Relaxed structures: Pnma GeSe(100) on P-3m1 ZrS2(0001)

4 cells of GeSe(100) on 6 of ZrS2(0001), with [010] along [11-20]; the film is strained by +4.5% and −2.8% in the plane and −0.4% along its normal. The learned potential PET-MAD placed the film on the substrate, for up to three pairs of terminations. DFT then relaxed up to 6 Å on each side of the interface, with the rest of the substrate held and the rest of the film rigid, and the same atoms of each slab alone.

The interface (40 Ge, 48 S, 40 Se and 24 Zr atoms), relaxed in r2SCAN+rVV10:
152
Lattice="3.6779 0 0 0 19.1108 0 0 0 61.44" pbc="T T F"
S 1.838 1.054 6.698
S 3.677 4.239 6.698
S 1.838 7.425 6.698
S 3.677 10.61 6.698
S 1.838 13.795 6.698
S 3.677 16.98 6.698
Zr 1.835 3.173 8.136
Zr 3.674 6.358 8.136
Zr 1.835 9.543 8.136
Zr 3.674 12.728 8.136
Zr 1.835 15.913 8.136
Zr 3.674 19.098 8.136
S 0 2.119 9.57
S 1.839 5.305 9.57
S 0 8.49 9.57
S 1.839 11.675 9.57
S 0 14.86 9.57
S 1.839 18.045 9.57
S 1.839 1.062 12.492
S 0 4.247 12.492
S 1.839 7.432 12.492
S 0 10.617 12.492
S 1.839 13.802 12.492
S 0 16.987 12.492
Zr 0 0 13.932
Zr 1.839 3.185 13.932
Zr 0 6.37 13.932
Zr 1.839 9.555 13.932
Zr 0 12.741 13.932
Zr 1.839 15.926 13.932
S 0 2.123 15.373
S 1.839 5.309 15.373
S 0 8.494 15.373
S 1.839 11.679 15.373
S 0 14.864 15.373
S 1.839 18.049 15.373
S 1.839 1.062 18.348
S 0 4.247 18.348
S 1.839 7.432 18.348
S 0 10.617 18.348
S 1.839 13.802 18.348
S 0 16.987 18.348
Zr 0 0 19.789
Zr 1.839 3.185 19.789
Zr 0 6.37 19.789
Zr 1.839 9.555 19.789
Zr 0 12.741 19.789
Zr 1.839 15.926 19.789
S 0 2.123 21.23
S 1.839 5.309 21.23
S 0 8.494 21.23
S 1.839 11.679 21.23
S 0 14.864 21.23
S 1.839 18.049 21.23
S 1.838 1.083 24.151
S 3.676 4.258 24.167
S 1.837 7.438 24.167
S 3.677 10.616 24.176
S 1.839 13.808 24.172
S 0 16.993 24.154
Zr 3.677 0.005 25.578
Zr 1.837 3.193 25.602
Zr 3.676 6.378 25.602
Zr 1.838 9.553 25.616
Zr 0 12.742 25.6
Zr 1.839 15.939 25.603
S 3.675 2.132 27.044
S 0 14.88 27.047
S 1.838 18.074 27.032
S 1.836 5.319 27.056
S 3.676 8.494 27.063
S 1.839 11.685 27.054
Ge 3.632 0.807 30.104
Ge 3.636 5.597 30.096
Ge 3.629 10.464 30.148
Ge 3.627 15.094 30.242
Se 1.794 2.545 30.327
Se 1.797 7.342 30.306
Se 1.789 16.838 30.392
Se 1.79 12.183 30.478
Se 3.629 0.165 32.591
Se 3.632 4.939 32.571
Se 3.631 9.712 32.585
Se 3.628 14.513 32.734
Ge 1.793 3.202 32.799
Ge 1.792 7.973 32.783
Ge 1.789 17.55 32.85
Ge 1.789 12.778 32.96
Ge 3.632 2.022 35.604
Ge 3.632 6.8 35.604
Ge 3.632 11.578 35.604
Ge 3.632 16.355 35.604
Se 1.791 0.311 35.903
Se 1.791 5.089 35.903
Se 1.791 9.867 35.903
Se 1.791 14.644 35.903
Se 3.628 2.702 38.094
Se 3.628 7.48 38.094
Se 3.628 12.257 38.094
Se 3.628 17.035 38.094
Ge 1.788 4.414 38.392
Ge 1.788 9.192 38.392
Ge 1.788 13.97 38.392
Ge 1.788 18.747 38.392
Ge 3.626 0.837 41.033
Ge 3.626 5.614 41.033
Ge 3.626 10.392 41.033
Ge 3.626 15.17 41.033
Se 1.788 2.546 41.334
Se 1.788 7.324 41.334
Se 1.788 12.102 41.334
Se 1.788 16.88 41.334
Se 3.629 0.156 43.52
Se 3.629 4.934 43.52
Se 3.629 9.711 43.52
Se 3.629 14.489 43.52
Ge 1.792 3.222 43.82
Ge 1.792 7.999 43.82
Ge 1.792 12.777 43.82
Ge 1.792 17.555 43.82
Ge 3.632 2.022 46.462
Ge 3.632 6.8 46.462
Ge 3.632 11.578 46.462
Ge 3.632 16.355 46.462
Se 1.791 0.311 46.762
Se 1.791 5.089 46.762
Se 1.791 9.867 46.762
Se 1.791 14.644 46.762
Se 3.628 2.702 48.953
Se 3.628 7.48 48.953
Se 3.628 12.257 48.953
Se 3.628 17.035 48.953
Ge 1.788 4.414 49.251
Ge 1.788 9.192 49.251
Ge 1.788 13.97 49.251
Ge 1.788 18.747 49.251
Ge 3.623 0.824 52.025
Ge 3.623 5.601 52.025
Ge 3.623 10.379 52.025
Ge 3.623 15.157 52.025
Se 1.784 2.551 52.268
Se 1.784 7.328 52.268
Se 1.784 12.106 52.268
Se 1.784 16.884 52.268
Se 3.623 0.146 54.487
Se 3.623 4.924 54.487
Se 3.623 9.702 54.487
Se 3.623 14.479 54.487
Ge 1.783 3.196 54.731
Ge 1.783 7.973 54.731
Ge 1.783 12.751 54.731
Ge 1.783 17.529 54.731

The strained slab of Pnma GeSe(100) alone (40 Ge and 40 Se atoms), relaxed in r2SCAN+rVV10:
80
Lattice="3.6779 0 0 0 19.1108 0 0 0 38.4" pbc="T T F"
Ge 3.63 0.779 6.914
Ge 3.628 5.556 6.915
Ge 3.629 10.334 6.915
Ge 3.629 15.113 6.916
Se 1.791 2.506 7.143
Se 1.789 7.284 7.144
Se 1.79 12.062 7.144
Se 1.79 16.84 7.143
Se 3.629 0.13 9.375
Se 3.628 4.908 9.376
Se 3.628 9.687 9.376
Se 3.629 14.464 9.376
Ge 1.789 3.174 9.619
Ge 1.79 7.952 9.62
Ge 1.79 12.73 9.62
Ge 1.79 17.507 9.619
Ge 3.631 1.983 12.377
Ge 3.631 6.761 12.377
Ge 3.631 11.539 12.377
Ge 3.631 16.317 12.377
Se 1.79 0.273 12.677
Se 1.79 5.05 12.677
Se 1.79 9.828 12.677
Se 1.79 14.606 12.677
Se 3.626 2.663 14.868
Se 3.626 7.441 14.868
Se 3.626 12.219 14.868
Se 3.626 16.996 14.868
Ge 1.786 4.375 15.166
Ge 1.786 9.153 15.166
Ge 1.786 13.931 15.166
Ge 1.786 18.708 15.166
Ge 3.625 0.798 17.807
Ge 3.625 5.576 17.807
Ge 3.625 10.353 17.807
Ge 3.625 15.131 17.807
Se 1.787 2.508 18.108
Se 1.787 7.285 18.108
Se 1.787 12.063 18.108
Se 1.787 16.841 18.108
Se 3.628 0.117 20.293
Se 3.628 4.895 20.293
Se 3.628 9.672 20.293
Se 3.628 14.45 20.293
Ge 1.791 3.183 20.593
Ge 1.791 7.961 20.593
Ge 1.791 12.738 20.593
Ge 1.791 17.516 20.593
Ge 3.631 1.983 23.236
Ge 3.631 6.761 23.236
Ge 3.631 11.539 23.236
Ge 3.631 16.317 23.236
Se 1.79 0.273 23.535
Se 1.79 5.05 23.535
Se 1.79 9.828 23.535
Se 1.79 14.606 23.535
Se 3.626 2.663 25.726
Se 3.626 7.441 25.726
Se 3.626 12.219 25.726
Se 3.626 16.996 25.726
Ge 1.786 4.375 26.024
Ge 1.786 9.153 26.024
Ge 1.786 13.931 26.024
Ge 1.786 18.708 26.024
Ge 3.622 0.785 28.798
Ge 3.622 5.563 28.798
Ge 3.622 10.34 28.798
Ge 3.622 15.118 28.798
Se 1.782 2.512 29.041
Se 1.782 7.29 29.041
Se 1.782 12.067 29.041
Se 1.782 16.845 29.041
Se 3.621 0.107 31.26
Se 3.621 4.885 31.26
Se 3.621 9.663 31.26
Se 3.621 14.441 31.26
Ge 1.782 3.157 31.505
Ge 1.782 7.934 31.505
Ge 1.782 12.712 31.505
Ge 1.782 17.49 31.505
